Relaxed structures: Fddd TiGe2(010) on Pm-3m LaB6(111)

4 cells of TiGe2(010) on 3 of LaB6(111), with [10-1] along [1-21]; the film is strained by +1.3% and +0.7% in the plane and −0.1% along its normal. The learned potential PET-MAD placed the film on the substrate, for up to three pairs of terminations. DFT then relaxed up to 6 Å on each side of the interface, with the rest of the substrate held and the rest of the film rigid, and the same atoms of each slab alone.

The interface (90 B, 48 Ge, 15 La and 24 Ti atoms), relaxed in r2SCAN+rVV10:
177
Lattice="0 10.16 0 -8.7988 -5.08 0 0 0 38.4" pbc="T T F"
B -5.863 -0.931 7.368
B -6.671 0.463 7.371
B -5.057 0.465 7.366
B -0.805 0.463 7.371
B -8.796 4.149 7.368
B -2.93 4.149 7.368
B -7.99 5.545 7.366
B -3.738 5.543 7.371
B -2.124 5.545 7.366
La -2.94 -1.696 7.777
La -5.873 3.384 7.777
La -0.007 3.385 7.777
B -6.727 -3.883 8.098
B -5.865 -2.394 8.094
B -7.935 1.196 8.098
B -3.794 1.197 8.098
B -2.069 1.196 8.098
B -8.798 2.686 8.094
B -2.932 2.686 8.094
B -5.002 6.276 8.098
B -0.861 6.277 8.098
B -6.735 -2.884 9.577
B -4.998 -2.885 9.579
B -2.933 0.692 9.58
B -7.931 2.195 9.579
B -3.802 2.196 9.577
B -2.065 2.195 9.579
B -5.866 5.772 9.58
B 0 5.772 9.58
B -0.869 7.276 9.577
La -5.863 -0.006 10.134
La -8.796 5.074 10.134
La -2.93 5.074 10.134
B -7.92 -2.2 10.553
B -3.814 -2.2 10.554
B -2.935 -0.676 10.555
B -6.747 2.88 10.554
B -4.987 2.88 10.553
B -0.881 2.88 10.554
B -5.868 4.404 10.555
B -0.002 4.404 10.555
B -2.054 7.96 10.553
B -7.918 -1.185 11.999
B -3.813 -1.185 11.999
B -2.052 -1.185 11.999
B -5.866 2.37 11.999
B 0 2.37 11.999
B -6.746 3.895 11.999
B -4.985 3.895 11.999
B -0.88 3.895 11.999
B -2.933 7.45 11.999
La -5.866 -3.387 12.477
La -2.933 1.693 12.477
La 0 6.773 12.477
B -8.797 -4.058 12.971
B -6.74 -0.512 12.969
B -4.983 -0.513 12.967
B -0.877 -0.505 12.961
B -5.852 1.013 12.96
B -7.911 4.584 12.962
B -3.817 4.568 12.97
B -2.062 4.568 12.963
B -2.943 6.095 12.974
B -7.917 -4.566 14.409
B -5.863 -1.018 14.406
B -6.732 0.514 14.388
B -4.971 0.501 14.404
B -0.88 0.499 14.405
B -2.928 4.049 14.402
B -8.789 4.06 14.379
B -3.824 5.582 14.418
B -2.053 5.581 14.391
La -5.841 3.414 14.942
La -2.947 -1.692 14.959
La -0.023 3.365 15.008
B -7.903 1.206 15.334
B -8.788 2.702 15.327
B -0.864 6.255 15.334
B -6.764 -3.884 15.411
B -5.869 -2.362 15.401
B -3.786 1.148 15.394
B -2.044 1.154 15.394
B -2.902 2.689 15.368
B -5.013 6.265 15.392
B -8.781 0.676 16.759
B -7.936 2.21 16.813
B -3.827 2.21 16.788
B -2.014 2.232 16.824
B -4.992 7.271 16.845
B -0.889 7.283 16.752
B -6.754 -2.821 16.864
B -2.91 0.662 16.909
B -5.912 5.783 16.883
La -5.857 0.145 17.149
La -0.074 10.017 17.135
La -2.905 5.071 17.218
B -5.066 2.848 17.649
B -2.072 7.929 17.724
B -0.891 2.964 17.818
B -5.953 4.394 17.833
B -3.75 7.873 17.821
B -7.898 -2.063 17.885
B -2.85 -0.732 17.908
B -8.794 -0.602 17.871
B -6.779 2.876 17.867
Ti -2.863 2.002 19.142
Ge -4.855 -1.569 19.439
Ge -0.07 1.716 19.439
Ge -0.592 5.833 19.412
Ge -4.817 3.705 19.512
Ti -7.213 -0.654 19.953
Ti -7.108 4.669 20.04
Ti -2.624 7.285 19.977
Ge -7.052 2.016 20.113
Ge -2.575 -0.267 20.451
Ge -2.627 4.577 20.458
Ge -6.778 -3.039 20.852
Ge -4.898 0.824 21.142
Ge -0.403 8.486 21.186
Ge -0.436 3.394 21.38
Ge -4.648 5.897 21.392
Ti -4.787 -1.67 22.087
Ti -0.447 0.827 22.07
Ti -4.894 3.35 22.053
Ti -0.433 5.939 22.054
Ge -7.01 -0.39 22.738
Ge -2.678 2.115 22.767
Ge -7.054 4.623 22.772
Ge -2.599 7.209 22.77
Ge -2.633 -0.416 23.433
Ge -7.03 -2.953 23.502
Ge -7.042 2.11 23.462
Ge -2.643 4.654 23.506
Ti -4.84 0.842 24.089
Ti -0.456 3.376 24.087
Ti -4.824 5.917 24.133
Ti -0.438 8.471 24.065
Ge -4.837 -1.697 24.885
Ge -0.437 0.843 24.885
Ge -4.837 3.383 24.885
Ge -0.437 5.923 24.885
Ge -7.036 -0.428 25.624
Ge -2.636 2.112 25.624
Ge -7.036 4.652 25.624
Ge -2.636 7.192 25.624
Ti -7.038 -2.966 26.36
Ti -2.638 -0.426 26.36
Ti -7.038 2.114 26.36
Ti -2.638 4.654 26.36
Ge -4.837 0.846 27.074
Ge -0.438 3.386 27.074
Ge -4.837 5.926 27.074
Ge -0.438 8.466 27.074
Ge -4.837 -1.692 27.702
Ge -0.438 0.848 27.702
Ge -4.837 3.388 27.702
Ge -0.438 5.928 27.702
Ti -7.038 -0.423 28.377
Ti -2.639 2.117 28.377
Ti -7.038 4.657 28.377
Ti -2.639 7.197 28.377
Ge -7.038 -2.964 29.333
Ge -2.639 -0.424 29.333
Ge -7.038 2.116 29.333
Ge -2.639 4.656 29.333
Ge -4.841 0.839 29.941
Ge -0.442 3.379 29.941
Ge -4.841 5.919 29.941
Ge -0.442 8.459 29.941
Ti -4.828 -1.703 30.413
Ti -0.429 0.837 30.413
Ti -4.828 3.377 30.413
Ti -0.429 5.917 30.413
Ge -7.036 -0.453 31.114
Ge -2.636 2.087 31.114
Ge -7.036 4.626 31.114
Ge -2.636 7.166 31.114

The strained slab of Fddd TiGe2(010) alone (48 Ge and 24 Ti atoms), relaxed in r2SCAN+rVV10:
72
Lattice="0 10.16 0 -8.7988 -5.08 0 0 0 25.6" pbc="T T F"
Ge -4.809 -1.883 6.878
Ge -0.41 0.657 6.878
Ge -4.809 3.197 6.878
Ge -0.41 5.737 6.878
Ti -6.952 -0.475 7.603
Ti -2.553 2.065 7.603
Ti -6.952 4.605 7.603
Ti -2.553 7.145 7.603
Ge -7.065 -3.012 8.037
Ge -2.665 -0.472 8.037
Ge -7.065 2.068 8.037
Ge -2.665 4.608 8.037
Ge -4.813 0.864 8.704
Ge -0.414 3.404 8.704
Ge -4.813 5.944 8.704
Ge -0.414 8.484 8.704
Ti -4.784 -1.694 9.647
Ti -0.385 0.846 9.647
Ti -4.784 3.386 9.647
Ti -0.385 5.926 9.647
Ge -6.991 -0.439 10.327
Ge -2.591 2.101 10.327
Ge -6.991 4.641 10.327
Ge -2.591 7.181 10.327
Ge -6.995 -2.971 10.981
Ge -2.595 -0.431 10.981
Ge -6.995 2.109 10.981
Ge -2.595 4.649 10.981
Ti -4.795 0.844 11.625
Ti -0.396 3.384 11.625
Ti -4.795 5.924 11.625
Ti -0.396 8.464 11.625
Ge -4.794 -1.699 12.434
Ge -0.395 0.841 12.434
Ge -4.794 3.381 12.434
Ge -0.395 5.921 12.434
Ge -6.993 -0.43 13.172
Ge -2.594 2.11 13.172
Ge -6.993 4.65 13.172
Ge -2.594 7.19 13.172
Ti -6.995 -2.967 13.909
Ti -2.596 -0.427 13.909
Ti -6.995 2.113 13.909
Ti -2.596 4.653 13.909
Ge -4.795 0.845 14.623
Ge -0.395 3.385 14.623
Ge -4.795 5.925 14.623
Ge -0.395 8.464 14.623
Ge -4.795 -1.694 15.251
Ge -0.395 0.846 15.251
Ge -4.795 3.386 15.251
Ge -0.395 5.926 15.251
Ti -6.996 -0.424 15.925
Ti -2.596 2.116 15.925
Ti -6.996 4.656 15.925
Ti -2.596 7.196 15.925
Ge -6.996 -2.965 16.881
Ge -2.596 -0.425 16.881
Ge -6.996 2.115 16.881
Ge -2.596 4.655 16.881
Ge -4.799 0.837 17.49
Ge -0.4 3.377 17.49
Ge -4.799 5.917 17.49
Ge -0.4 8.457 17.49
Ti -4.786 -1.705 17.961
Ti -0.387 0.835 17.961
Ti -4.786 3.375 17.961
Ti -0.387 5.915 17.961
Ge -6.993 -0.455 18.663
Ge -2.594 2.085 18.663
Ge -6.993 4.625 18.663
Ge -2.594 7.165 18.663
